Relaxed point defects in OsSSe (Pmn21)

Each is one defect in a periodic cell, named by the atoms that it adds and removes. Nearby atoms may have rearranged, and its site needn't be the most stable one. Unless it was free, the lattice is the bulk crystal's, which may come from another functional.

One Os vacancy (Os15S16Se16, charge +2), loosely relaxed in r2SCAN:
47
Lattice="0 -9.4737 0 7.4156 -4.7368 -5.8186 7.4156 -4.7368 5.8186" pbc="T T T"
S 7.422 -7.323 -3.65
S 7.41 -12.053 -3.619
Os 5.571 -10.736 -2.902
Os 9.264 -10.742 -2.912
Os 5.554 -6.008 -2.914
Os 9.283 -6.009 -2.927
Se 7.417 -14.004 -2.224
Se 11.094 -13.995 -2.227
Se 3.684 -9.291 -2.217
Se 7.421 -9.293 -2.204
Se 11.147 -9.29 -2.214
Se 3.736 -4.523 -2.22
S 12.822 -16.271 -0.807
S 5.565 -11.665 -0.751
S 9.27 -11.661 -0.751
S 2.068 -6.807 -0.824
S 12.97 -11.668 -0.744
S 5.577 -6.942 -0.741
S 9.261 -6.925 -0.743
S 1.862 -2.191 -0.733
Os 7.415 -12.961 0.004
Os 11.106 -12.966 -0.005
Os 3.605 -8.208 -0.018
Os 7.417 -8.228 -0.002
Os 11.244 -8.219 -0.009
Os 3.729 -3.483 0
Se 9.27 -14.407 0.721
Se 12.981 -14.408 0.705
Se 1.838 -9.737 0.695
Se 5.555 -9.671 0.691
Se 12.961 -9.73 0.713
Se 9.296 -9.645 0.69
Se 1.855 -4.929 0.712
Se 5.566 -4.937 0.719
S 11.129 -12.053 2.159
S 7.419 -12.032 2.163
S 3.692 -7.306 2.167
S 7.418 -7.3 2.172
S 11.154 -7.3 2.172
S 3.716 -2.573 2.163
Os 5.546 -10.711 2.907
Os 9.282 -10.727 2.906
Os 5.58 -5.997 2.917
Os 9.251 -5.997 2.909
Se 7.415 -9.271 3.602
Se 7.421 -14.025 3.678
Os 7.416 -8.241 5.815

One Os vacancy (Os15S16Se16, charge +4), relaxed in r2SCAN:
47
Lattice="0 -9.4737 0 7.4156 -4.7368 -5.8186 7.4156 -4.7368 5.8186" pbc="T T T"
Os 7.416 -8.253 -5.803
S 7.421 -12.047 -3.628
S 7.424 -7.335 -3.629
Os 5.529 -10.743 -2.904
Os 9.305 -10.735 -2.911
Os 5.548 -6.013 -2.912
Os 9.288 -6.008 -2.923
Se 7.414 -13.989 -2.247
Se 11.106 -13.99 -2.222
Se 3.651 -9.317 -2.218
Se 7.416 -9.311 -2.215
Se 11.194 -9.313 -2.224
Se 3.726 -4.516 -2.214
S 12.757 -16.248 -0.807
S 5.548 -11.663 -0.756
S 9.287 -11.66 -0.754
S 9.255 -6.935 -0.752
S 2.121 -6.782 -0.821
S 13.015 -11.671 -0.715
S 5.587 -6.945 -0.742
S 1.819 -2.19 -0.712
Os 11.108 -12.97 0
Os 7.414 -12.937 -0.019
Os 7.42 -8.259 -0.012
Os 3.619 -8.21 -0.018
Os 11.231 -8.22 -0.015
Os 3.724 -3.485 0
Se 9.225 -14.4 0.709
Se 12.97 -14.411 0.712
Se 1.825 -9.733 0.697
Se 5.541 -9.694 0.675
Se 9.304 -9.68 0.669
Se 12.971 -9.736 0.714
Se 1.863 -4.935 0.716
Se 5.612 -4.934 0.71
S 7.421 -11.983 2.105
S 7.425 -7.43 2.119
S 11.118 -12.058 2.154
S 3.722 -7.292 2.17
S 11.122 -7.287 2.167
S 3.723 -2.575 2.151
Os 5.544 -10.727 2.907
Os 9.284 -10.736 2.909
Os 5.813 -5.975 2.941
Os 9.024 -5.973 2.925
Se 7.413 -9.317 3.638
Se 7.415 -13.844 3.772

One Os vacancy (Os15S16Se16, charge +3, atomic moments summing to 1 μB), loosely relaxed in r2SCAN:
47
Lattice="0 -9.4737 0 7.4156 -4.7368 -5.8186 7.4156 -4.7368 5.8186" pbc="T T T"
Os 7.416 -8.242 -5.814
S 7.417 -12.054 -3.625
S 7.426 -7.327 -3.64
Os 5.556 -10.744 -2.906
Os 9.277 -10.736 -2.913
Os 5.552 -6.011 -2.914
Os 9.287 -6.004 -2.925
Se 7.414 -13.998 -2.232
Se 11.102 -13.992 -2.223
Se 3.673 -9.305 -2.218
Se 7.415 -9.301 -2.213
Se 11.167 -9.3 -2.221
Se 3.732 -4.517 -2.218
S 12.798 -16.26 -0.802
S 5.558 -11.664 -0.752
S 9.275 -11.662 -0.753
S 2.096 -6.791 -0.823
S 12.989 -11.671 -0.732
S 5.582 -6.943 -0.74
S 9.258 -6.929 -0.749
S 1.847 -2.191 -0.727
Os 7.414 -12.952 -0.004
Os 11.108 -12.967 -0.002
Os 3.61 -8.207 -0.018
Os 7.419 -8.243 -0.015
Os 11.24 -8.222 -0.011
Os 3.725 -3.485 0
Se 9.251 -14.404 0.714
Se 12.977 -14.408 0.708
Se 1.837 -9.736 0.696
Se 5.55 -9.683 0.683
Se 9.297 -9.662 0.678
Se 12.959 -9.733 0.717
Se 1.855 -4.929 0.714
Se 5.584 -4.937 0.714
S 7.42 -12.012 2.141
S 7.424 -7.372 2.142
S 11.121 -12.057 2.158
S 3.704 -7.295 2.172
S 11.137 -7.289 2.17
S 3.719 -2.575 2.158
Os 5.542 -10.719 2.906
Os 9.283 -10.728 2.908
Os 5.681 -5.989 2.928
Os 9.156 -5.99 2.914
Se 7.411 -9.292 3.62
Se 7.417 -13.931 3.734

One Se vacancy (Os16S16Se15, charge +1, atomic moments summing to 0.9 μB), loosely relaxed in r2SCAN:
47
Lattice="0 -9.4737 0 7.4156 -4.7368 -5.8186 7.4156 -4.7368 5.8186" pbc="T T T"
Os 7.406 -12.949 -5.807
S 7.423 -7.294 -3.66
S 7.416 -12.028 -3.648
Os 5.55 -10.751 -2.91
Os 9.268 -10.75 -2.908
Os 9.272 -6.05 -2.925
Os 5.561 -6.047 -2.939
Se 11.092 -14.01 -2.199
Se 3.713 -9.277 -2.202
Se 7.41 -9.306 -2.198
Se 11.113 -9.286 -2.203
Se 3.73 -4.539 -2.199
S 12.961 -16.394 -0.755
S 12.986 -11.654 -0.76
S 1.858 -6.923 -0.755
S 5.59 -6.921 -0.765
S 9.234 -6.92 -0.767
S 1.841 -2.176 -0.757
S 5.548 -11.654 -0.746
S 9.276 -11.653 -0.732
Os 11.137 -12.953 0.005
Os 3.703 -8.216 -0.003
Os 7.411 -8.225 0.001
Os 11.119 -8.217 0
Os 3.692 -3.476 0.005
Os 7.414 -12.885 0.069
Se 9.268 -14.367 0.722
Se 12.981 -14.404 0.706
Se 1.851 -9.658 0.719
Se 9.278 -9.653 0.708
Se 12.974 -9.663 0.719
Se 5.553 -9.649 0.709
Se 1.851 -4.933 0.709
Se 5.57 -4.902 0.707
S 7.421 -12.019 2.133
S 3.673 -2.534 2.147
S 11.162 -12.005 2.156
S 3.708 -7.293 2.157
S 7.422 -7.298 2.162
S 11.129 -7.294 2.155
Os 5.523 -10.737 2.888
Os 9.298 -10.734 2.894
Os 5.558 -5.997 2.898
Os 9.273 -5.991 2.909
Se 7.412 -14.026 3.62
Se 7.411 -9.299 3.608
Os 7.417 -8.226 5.806

One Se vacancy (Os16S16Se15, charge -1, atomic moments summing to 0.7 μB), loosely relaxed in r2SCAN:
47
Lattice="0 -9.4737 0 7.4156 -4.7368 -5.8186 7.4156 -4.7368 5.8186" pbc="T T T"
S 7.417 -7.273 -3.656
S 7.418 -12.162 -3.553
Os 5.547 -10.727 -2.908
Os 9.275 -10.722 -2.911
Os 5.591 -6.029 -2.928
Os 9.245 -6.037 -2.922
Se 11.087 -14.021 -2.194
Se 3.714 -9.29 -2.195
Se 7.412 -9.312 -2.198
Se 11.112 -9.297 -2.196
Se 3.733 -4.55 -2.193
S 12.977 -16.397 -0.758
S 5.557 -11.676 -0.769
S 9.263 -11.678 -0.766
S 12.977 -11.652 -0.759
S 1.847 -6.923 -0.758
S 5.586 -6.916 -0.767
S 9.247 -6.929 -0.77
S 1.847 -2.176 -0.758
Os 11.131 -12.959 -0.001
Os 7.413 -12.904 0.023
Os 3.702 -8.211 0.001
Os 7.413 -8.214 0
Os 11.122 -8.216 0.002
Os 3.694 -3.482 0.003
Se 9.262 -14.375 0.707
Se 12.992 -14.402 0.721
Se 9.275 -9.652 0.707
Se 1.836 -9.641 0.73
Se 5.553 -9.646 0.711
Se 12.995 -9.643 0.728
Se 1.838 -4.926 0.72
Se 5.574 -4.906 0.702
S 7.414 -12.021 2.113
S 11.159 -11.992 2.154
S 3.705 -7.266 2.152
S 7.418 -7.289 2.157
S 11.128 -7.272 2.153
S 3.674 -2.526 2.154
Os 5.534 -10.728 2.892
Os 9.291 -10.727 2.897
Os 5.566 -5.99 2.897
Os 9.268 -5.988 2.903
Se 7.414 -14.023 3.624
Se 7.413 -9.302 3.621
Os 7.41 -12.951 5.789
Os 7.413 -8.212 5.815

One S vacancy (Os16S15Se16, charge +1, atomic moments summing to 0.9 μB), relaxed in r2SCAN:
47
Lattice="0 -9.4737 0 7.4156 -4.7368 -5.8186 7.4156 -4.7368 5.8186" pbc="T T T"
S 7.421 -7.341 -3.685
Os 5.513 -10.713 -2.866
Os 9.306 -10.725 -2.853
Os 5.649 -5.991 -2.921
Os 9.183 -5.988 -2.916
Se 7.41 -13.69 -2.39
Se 11.103 -14.048 -2.188
Se 3.72 -9.3 -2.195
Se 7.411 -9.34 -2.183
Se 11.1 -9.307 -2.193
Se 3.73 -4.577 -2.19
S 12.964 -16.426 -0.777
S 1.858 -6.951 -0.771
S 5.598 -6.909 -0.759
S 9.234 -6.908 -0.756
S 1.848 -2.205 -0.753
S 9.301 -11.651 -0.718
S 12.978 -11.677 -0.748
S 5.531 -11.65 -0.72
Os 11.136 -12.965 0.006
Os 7.42 -12.934 0.008
Os 3.716 -8.224 -0.007
Os 7.412 -8.234 0.004
Os 11.111 -8.225 -0.006
Os 3.695 -3.495 0.008
Se 9.26 -14.394 0.708
Se 13.002 -14.449 0.724
Se 1.84 -9.663 0.694
Se 5.56 -9.666 0.718
Se 9.269 -9.666 0.723
Se 12.994 -9.663 0.692
Se 1.83 -4.973 0.727
Se 5.574 -4.917 0.711
S 7.417 -12.03 2.145
S 11.169 -12.003 2.159
S 3.711 -7.31 2.159
S 7.414 -7.298 2.163
S 11.132 -7.312 2.161
S 3.662 -2.535 2.158
Os 5.537 -10.741 2.903
Os 9.285 -10.731 2.909
Os 5.546 -5.993 2.914
Os 9.282 -5.997 2.919
Se 7.414 -14.037 3.615
Se 7.41 -9.305 3.615
Os 7.415 -13.007 5.723
Os 7.415 -8.25 5.81

One interstitial Os atom (Os17S16Se16, charge +2), loosely relaxed in r2SCAN:
49
Lattice="0 -9.4737 0 7.4156 -4.7368 -5.8186 7.4156 -4.7368 5.8186" pbc="T T T"
S 7.39 -11.746 -3.803
S 7.402 -7.326 -3.667
Os 9.219 -13.09 -3.547
Os 9.272 -10.553 -2.955
Os 5.545 -10.737 -2.883
Os 5.561 -6.011 -2.912
Os 9.279 -6.216 -2.843
Se 3.689 -9.277 -2.2
Se 7.364 -9.246 -2.167
Se 11.175 -9.247 -2.162
Se 3.731 -4.564 -2.208
Se 7.499 -14.145 -2.079
Se 11.045 -14.13 -2.082
S 1.861 -2.356 -0.87
S 1.854 -6.898 -0.766
S 5.568 -6.929 -0.756
S 12.977 -16.394 -0.737
S 5.562 -11.655 -0.719
S 12.974 -11.664 -0.719
S 9.271 -11.587 -0.717
S 9.27 -6.993 -0.69
Os 11.109 -12.956 0.045
Os 14.81 -12.982 -0.007
Os 0.049 -8.198 0.012
Os 3.649 -8.189 0.026
Os 7.388 -8.227 0.029
Os 11.151 -8.221 0.034
Os 3.734 -3.516 -0.017
Os 7.426 -12.94 0.071
Se 1.849 -9.873 0.534
Se 12.947 -14.375 0.737
Se 5.525 -9.656 0.742
Se 9.273 -9.659 0.735
Se 13.016 -9.655 0.744
Se 1.86 -4.864 0.679
Se 5.594 -4.898 0.741
Se 9.267 -14.378 0.759
S 3.73 -7.04 2.036
S 7.409 -11.994 2.178
S 11.134 -11.994 2.173
S 7.407 -7.318 2.179
S 11.137 -7.31 2.179
S 3.74 -2.592 2.157
Os 5.563 -10.736 2.908
Os 9.271 -10.728 2.922
Os 5.572 -6.012 2.943
Os 9.269 -6.034 2.9
Se 7.425 -14.027 3.617
Se 7.395 -9.3 3.618

One interstitial Os atom (Os17S16Se16, charge +4), relaxed in r2SCAN:
49
Lattice="0 -9.4737 0 7.4156 -4.7368 -5.8186 7.4156 -4.7368 5.8186" pbc="T T T"
S 7.349 -11.798 -3.82
S 7.41 -7.314 -3.673
Os 9.245 -13.085 -3.548
Os 5.571 -10.735 -2.888
Os 9.256 -10.603 -2.904
Os 9.299 -6.167 -2.894
Os 5.577 -6.009 -2.911
Se 3.694 -9.277 -2.208
Se 11.158 -9.251 -2.153
Se 7.373 -9.238 -2.165
Se 3.737 -4.559 -2.199
Se 7.466 -14.102 -2.075
Se 11.066 -14.089 -2.066
S 1.861 -2.356 -0.874
S 1.851 -6.903 -0.767
S 5.575 -6.93 -0.755
S 12.967 -16.387 -0.735
S 5.56 -11.645 -0.716
S 9.278 -11.586 -0.692
S 12.982 -11.645 -0.711
S 9.272 -6.966 -0.706
Os 14.821 -12.973 -0.004
Os 0.039 -8.203 0.011
Os 3.656 -8.204 0.025
Os 7.392 -8.222 0.023
Os 11.142 -8.218 0.027
Os 3.728 -3.519 -0.004
Os 11.117 -12.952 0.058
Os 7.423 -12.944 0.066
Se 1.844 -9.876 0.51
Se 12.955 -14.381 0.73
Se 5.536 -9.67 0.735
Se 9.269 -9.652 0.742
Se 13 -9.668 0.734
Se 1.856 -4.885 0.699
Se 5.585 -4.901 0.738
Se 9.273 -14.383 0.753
S 3.771 -7.097 2.022
S 7.416 -11.994 2.181
S 11.137 -11.993 2.179
S 7.412 -7.313 2.175
S 11.132 -7.31 2.178
S 3.735 -2.614 2.156
Os 5.537 -10.741 2.914
Os 9.264 -10.724 2.93
Os 5.542 -6.001 2.937
Os 9.271 -6.026 2.9
Se 7.416 -14.031 3.613
Se 7.385 -9.294 3.62

One interstitial Os atom (Os17S16Se16, charge -2), loosely relaxed in r2SCAN:
49
Lattice="0 -9.4737 0 7.4156 -4.7368 -5.8186 7.4156 -4.7368 5.8186" pbc="T T T"
Os 7.422 -7.999 -5.717
S 7.414 -11.938 -3.773
S 7.426 -7.225 -3.593
Os 5.546 -6.024 -2.877
Os 9.299 -6.015 -2.872
Os 5.538 -10.721 -2.822
Os 9.284 -10.728 -2.82
Se 7.42 -14.039 -2.185
Se 11.153 -14.049 -2.175
Se 3.705 -9.319 -2.153
Se 11.131 -9.318 -2.155
Se 3.685 -4.581 -2.177
Se 7.415 -9.311 -2.131
S 13.02 -16.62 -0.912
S 1.836 -7.164 -0.922
S 5.576 -11.712 -0.761
S 9.262 -11.71 -0.759
S 12.946 -11.656 -0.768
S 1.895 -2.182 -0.766
S 5.562 -6.934 -0.734
S 9.287 -6.929 -0.725
Os 7.425 -12.983 0.015
Os 11.097 -12.937 -0.007
Os 3.725 -8.232 0.031
Os 7.42 -8.196 0.012
Os 11.12 -8.234 0.04
Os 0.072 -5.983 -0.045
Os 3.75 -3.472 -0.007
Se 9.283 -14.402 0.722
Se 5.581 -9.641 0.731
Se 9.271 -9.629 0.73
Se 5.565 -4.934 0.716
Se 1.91 -9.708 0.757
Se 12.937 -9.71 0.753
Se 12.996 -14.192 0.904
Se 1.872 -4.693 0.917
S 7.419 -12.016 2.114
S 11.117 -12.018 2.149
S 7.42 -7.268 2.136
S 3.687 -7.287 2.167
S 11.155 -7.284 2.173
S 3.734 -2.548 2.159
Os 5.558 -10.76 2.848
Os 9.28 -10.768 2.85
Os 5.54 -6.009 2.899
Os 9.292 -6.006 2.9
Se 7.413 -14.13 3.575
Se 7.404 -9.303 3.685
Os 7.428 -13.245 5.742

One interstitial Os atom (Os17S16Se16, charge -4), relaxed in r2SCAN:
49
Lattice="0 -9.4737 0 7.4156 -4.7368 -5.8186 7.4156 -4.7368 5.8186" pbc="T T T"
S 7.358 -12.054 -3.707
S 7.384 -7.222 -3.689
Os 5.595 -10.733 -2.918
Os 5.538 -6.028 -2.897
Os 9.261 -6.026 -2.867
Os 9.285 -10.548 -2.619
Se 3.727 -9.377 -2.238
Se 7.379 -14.119 -2.129
Se 11.132 -14.105 -2.144
Se 7.378 -9.26 -2.122
Se 11.169 -9.248 -2.119
Se 3.693 -4.614 -2.114
S 1.832 -7.312 -1.177
S 12.991 -16.45 -0.777
S 5.608 -11.704 -0.78
S 12.943 -11.727 -0.804
S 5.544 -7.027 -0.788
S 1.848 -2.246 -0.794
S 9.27 -11.721 -0.742
S 9.27 -6.934 -0.746
Os 3.822 -8.403 -0.119
Os 7.432 -12.954 0.021
Os 11.119 -12.988 0.005
Os 14.795 -12.911 0.023
Os 7.433 -8.174 0.043
Os 11.129 -8.159 0.041
Os 3.746 -3.44 0.014
Se 9.276 -14.386 0.746
Se 12.995 -14.386 0.723
Se 5.627 -9.675 0.733
Se 12.92 -9.665 0.745
Se 5.564 -4.885 0.741
Se 1.857 -9.635 0.77
Se 9.29 -9.583 0.764
Se 1.854 -4.66 0.931
Os 1.866 -7.02 0.983
S 7.411 -11.96 2.085
S 11.135 -11.993 2.097
S 3.758 -7.291 2.142
S 3.731 -2.478 2.133
S 7.408 -7.282 2.155
S 11.142 -7.265 2.164
Os 5.578 -10.735 2.915
Os 9.255 -10.706 2.879
Os 5.53 -6 2.917
Os 9.278 -6.027 2.901
Se 7.395 -14.12 3.582
Se 7.424 -9.323 3.672
Os 7.302 -13.102 5.717

One interstitial Os atom (Os17S16Se16, charge +3, atomic moments summing to 0.9 μB), loosely relaxed in r2SCAN:
49
Lattice="0 -9.4737 0 7.4156 -4.7368 -5.8186 7.4156 -4.7368 5.8186" pbc="T T T"
S 7.371 -11.765 -3.814
S 7.408 -7.318 -3.668
Os 9.224 -13.093 -3.549
Os 5.555 -10.738 -2.886
Os 9.263 -10.582 -2.935
Os 9.296 -6.19 -2.864
Os 5.567 -6.011 -2.912
Se 3.692 -9.276 -2.204
Se 11.167 -9.254 -2.157
Se 7.37 -9.243 -2.167
Se 3.735 -4.561 -2.203
Se 7.483 -14.128 -2.077
Se 11.055 -14.108 -2.071
S 1.861 -2.358 -0.874
S 1.851 -6.9 -0.766
S 5.571 -6.929 -0.754
S 12.973 -16.389 -0.736
S 12.983 -11.653 -0.714
S 5.563 -11.65 -0.717
S 9.273 -11.588 -0.703
S 9.27 -6.979 -0.698
Os 14.819 -12.978 -0.004
Os 0.044 -8.201 0.01
Os 3.651 -8.195 0.026
Os 7.39 -8.226 0.026
Os 11.147 -8.216 0.028
Os 3.732 -3.517 -0.011
Os 7.425 -12.945 0.07
Os 11.116 -12.949 0.053
Se 1.847 -9.874 0.517
Se 12.95 -14.378 0.734
Se 5.529 -9.662 0.738
Se 9.272 -9.656 0.738
Se 13.005 -9.659 0.74
Se 1.862 -4.874 0.688
Se 5.588 -4.901 0.74
Se 9.273 -14.38 0.755
S 3.744 -7.066 2.034
S 7.412 -11.993 2.178
S 11.133 -11.993 2.178
S 7.41 -7.316 2.176
S 11.134 -7.31 2.178
S 3.738 -2.609 2.158
Os 5.549 -10.738 2.911
Os 9.266 -10.723 2.928
Os 5.56 -6.008 2.941
Os 9.27 -6.03 2.899
Se 7.42 -14.028 3.614
Se 7.387 -9.297 3.619

One interstitial Os atom (Os17S16Se16, charge +1, atomic moments summing to 0.8 μB), loosely relaxed in r2SCAN:
49
Lattice="0 -9.4737 0 7.4156 -4.7368 -5.8186 7.4156 -4.7368 5.8186" pbc="T T T"
S 7.392 -11.724 -3.814
S 7.396 -7.33 -3.667
Os 9.227 -13.117 -3.541
Os 5.532 -10.725 -2.883
Os 9.269 -10.541 -2.935
Os 5.557 -6.013 -2.912
Os 9.271 -6.227 -2.844
Se 3.689 -9.288 -2.195
Se 7.36 -9.251 -2.162
Se 11.18 -9.254 -2.158
Se 3.733 -4.567 -2.201
Se 7.498 -14.143 -2.091
Se 11.037 -14.122 -2.098
S 1.856 -2.365 -0.874
S 1.858 -6.902 -0.76
S 5.561 -6.935 -0.755
S 12.979 -16.399 -0.739
S 5.564 -11.659 -0.726
S 12.967 -11.665 -0.73
S 9.263 -11.591 -0.717
S 9.268 -7.003 -0.698
Os 11.107 -12.955 0.045
Os 14.803 -12.986 -0.01
Os 0.054 -8.21 0.015
Os 3.657 -8.204 0.016
Os 7.388 -8.225 0.033
Os 11.154 -8.224 0.036
Os 3.732 -3.519 -0.018
Os 7.428 -12.936 0.071
Se 1.854 -9.875 0.537
Se 12.942 -14.371 0.741
Se 5.525 -9.653 0.746
Se 9.273 -9.659 0.737
Se 13.02 -9.655 0.747
Se 1.857 -4.864 0.689
Se 5.599 -4.893 0.744
Se 9.27 -14.375 0.76
S 3.726 -6.997 2.017
S 7.411 -11.994 2.18
S 11.13 -11.992 2.173
S 7.414 -7.309 2.179
S 11.134 -7.306 2.176
S 3.738 -2.594 2.16
Os 5.564 -10.74 2.907
Os 9.271 -10.722 2.925
Os 5.597 -5.988 2.941
Os 9.274 -6.033 2.9
Se 7.435 -14.033 3.625
Se 7.391 -9.301 3.62

One interstitial Os atom (Os17S16Se16, charge +5, atomic moments summing to 0.9 μB), loosely relaxed in r2SCAN:
49
Lattice="0 -9.4737 0 7.4156 -4.7368 -5.8186 7.4156 -4.7368 5.8186" pbc="T T T"
S 7.336 -11.826 -3.796
S 7.397 -7.335 -3.672
Os 9.26 -13.099 -3.553
Os 5.571 -10.729 -2.887
Os 9.262 -10.629 -2.896
Os 9.273 -6.131 -2.91
Os 5.583 -6.009 -2.908
Se 3.697 -9.271 -2.212
Se 7.382 -9.243 -2.161
Se 11.146 -9.248 -2.15
Se 3.74 -4.559 -2.203
Se 7.44 -14.087 -2.063
Se 11.096 -14.086 -2.066
S 1.859 -2.374 -0.889
S 1.853 -6.904 -0.768
S 5.575 -6.926 -0.751
S 12.972 -16.385 -0.73
S 5.55 -11.634 -0.711
S 9.274 -11.585 -0.677
S 12.985 -11.643 -0.707
S 9.269 -6.95 -0.707
Os 0.044 -8.211 0.021
Os 3.654 -8.204 0.03
Os 7.395 -8.215 0.018
Os 11.143 -8.217 0.023
Os 3.711 -3.509 -0.002
Os 11.116 -12.959 0.054
Os 7.414 -12.936 0.069
Se 1.844 -9.881 0.476
Se 12.959 -14.388 0.727
Se 5.545 -9.669 0.732
Se 13 -9.672 0.73
Se 9.269 -9.649 0.741
Se 1.854 -4.899 0.7
Se 5.579 -4.903 0.737
Se 9.267 -14.38 0.751
S 3.791 -7.107 2.027
S 7.425 -11.994 2.184
S 11.136 -11.995 2.18
S 7.41 -7.313 2.178
S 11.135 -7.308 2.175
S 3.747 -2.595 2.152
Os 5.541 -10.741 2.916
Os 9.267 -10.72 2.931
Os 5.541 -5.996 2.936
Os 9.27 -6.026 2.901
Se 7.413 -14.022 3.608
Se 7.389 -9.291 3.618
Os 7.411 -8.24 5.814

One interstitial Os atom (Os17S16Se16, charge -1, atomic moments summing to 0.8 μB), relaxed in r2SCAN:
49
Lattice="0 -9.4737 0 7.4156 -4.7368 -5.8186 7.4156 -4.7368 5.8186" pbc="T T T"
Os 7.406 -8.027 -5.716
S 7.407 -11.917 -3.796
S 7.413 -7.234 -3.586
Os 5.538 -6.025 -2.875
Os 9.285 -6.02 -2.877
Os 5.538 -10.715 -2.849
Os 9.286 -10.714 -2.826
Se 7.413 -14.028 -2.193
Se 11.132 -14.043 -2.189
Se 3.704 -9.328 -2.161
Se 11.134 -9.316 -2.151
Se 3.68 -4.583 -2.168
Se 7.413 -9.306 -2.138
S 13.001 -16.578 -0.89
S 1.878 -7.192 -0.917
S 5.586 -11.699 -0.762
S 9.258 -11.706 -0.75
S 12.939 -11.66 -0.77
S 1.886 -2.176 -0.762
S 5.563 -6.939 -0.736
S 9.279 -6.927 -0.726
Os 0.245 -5.945 -0.059
Os 7.427 -12.98 0.017
Os 11.102 -12.95 -0.01
Os 3.726 -8.248 0.024
Os 7.419 -8.205 0.012
Os 11.12 -8.235 0.04
Os 3.756 -3.469 -0.006
Se 9.278 -14.409 0.72
Se 5.584 -9.656 0.726
Se 9.269 -9.637 0.738
Se 5.568 -4.937 0.713
Se 1.892 -9.709 0.755
Se 12.936 -9.711 0.754
Se 12.975 -14.245 0.865
Se 1.909 -4.657 0.94
S 7.407 -12.025 2.126
S 7.415 -7.272 2.14
S 11.118 -12.028 2.155
S 3.693 -7.294 2.17
S 11.143 -7.294 2.18
S 3.73 -2.545 2.168
Os 5.546 -10.752 2.859
Os 9.265 -10.776 2.876
Os 5.54 -6.008 2.902
Os 9.283 -6.009 2.904
Se 7.408 -14.119 3.575
Se 7.384 -9.3 3.68
Os 7.412 -13.212 5.745

One interstitial Os atom (Os17S16Se16, charge -3, atomic moments summing to 0.8 μB), relaxed in r2SCAN:
49
Lattice="0 -9.4737 0 7.4156 -4.7368 -5.8186 7.4156 -4.7368 5.8186" pbc="T T T"
S 7.35 -12.057 -3.702
S 7.384 -7.236 -3.673
Os 5.592 -10.736 -2.919
Os 5.54 -6.021 -2.896
Os 9.262 -6.015 -2.88
Os 9.29 -10.543 -2.607
Se 3.727 -9.373 -2.243
Se 7.391 -14.108 -2.145
Se 11.137 -14.105 -2.149
Se 7.377 -9.248 -2.126
Se 11.172 -9.241 -2.122
Se 3.693 -4.599 -2.13
S 1.851 -7.298 -1.161
S 12.996 -16.452 -0.776
S 5.603 -11.699 -0.778
S 12.942 -11.717 -0.8
S 5.543 -7.001 -0.775
S 1.851 -2.237 -0.788
S 9.271 -11.716 -0.731
S 9.271 -6.928 -0.741
Os 3.802 -8.395 -0.117
Os 7.427 -12.963 0.01
Os 11.118 -12.988 0.009
Os 14.799 -12.911 0.02
Os 7.426 -8.174 0.038
Os 11.132 -8.165 0.042
Os 3.744 -3.441 0.016
Se 9.273 -14.393 0.737
Se 13 -14.389 0.718
Se 1.857 -9.67 0.743
Se 5.62 -9.67 0.734
Se 12.925 -9.668 0.74
Se 5.555 -4.898 0.73
Se 9.285 -9.585 0.762
Se 1.853 -4.662 0.931
Os 1.842 -7.014 1.002
S 7.41 -11.972 2.092
S 11.136 -12 2.106
S 3.737 -2.494 2.144
S 3.739 -7.291 2.161
S 7.408 -7.291 2.166
S 11.143 -7.277 2.165
Os 5.582 -10.739 2.917
Os 9.265 -10.711 2.88
Os 5.537 -6 2.907
Os 9.274 -6.029 2.897
Se 7.398 -14.112 3.569
Se 7.429 -9.318 3.669
Os 7.317 -13.109 5.71

One interstitial Se atom (Os16S16Se17, charge +2), loosely relaxed in r2SCAN:
49
Lattice="0 -9.4737 0 7.4156 -4.7368 -5.8186 7.4156 -4.7368 5.8186" pbc="T T T"
Se 7.571 -12.002 -3.707
S 7.487 -7.282 -3.684
S 5.139 -3.378 -3.061
Os 9.38 -10.68 -2.905
Os 5.588 -10.625 -2.915
Os 5.619 -6.096 -2.888
Os 9.326 -5.989 -2.932
Se 7.486 -14.067 -2.158
Se 11.166 -13.997 -2.214
Se 11.211 -9.261 -2.245
Se 3.707 -9.231 -2.199
Se 7.507 -9.245 -2.197
Se 3.702 -4.781 -1.963
S 13.032 -16.398 -0.806
S 13.026 -11.646 -0.775
S 1.875 -6.926 -0.754
S 9.295 -6.9 -0.796
S 9.337 -11.619 -0.747
S 5.62 -6.942 -0.733
S 1.907 -2.171 -0.747
S 5.612 -11.557 -0.64
Os 11.137 -8.154 -0.119
Os 11.163 -12.951 -0.011
Os 7.459 -12.912 0.004
Os 3.743 -8.198 -0.004
Os 7.464 -8.205 -0.007
Os 0.056 -3.47 -0.004
Os 3.748 -3.477 0.054
Se 13.006 -9.721 0.631
Se 9.288 -14.352 0.68
Se 13.035 -14.346 0.685
Se 1.901 -9.67 0.68
Se 5.608 -9.616 0.734
Se 9.33 -9.647 0.681
Se 1.896 -4.906 0.719
Se 5.632 -4.896 0.723
S 11.011 -7.046 1.888
S 7.459 -11.996 2.149
S 11.165 -12.045 2.145
S 3.781 -7.278 2.16
S 7.465 -7.292 2.152
S 3.773 -2.514 2.164
Os 5.62 -10.696 2.911
Os 9.31 -10.707 2.89
Os 5.628 -5.978 2.878
Os 9.291 -5.972 2.886
Se 7.451 -14.002 3.572
Se 7.472 -9.257 3.604
Os 7.458 -12.975 5.74
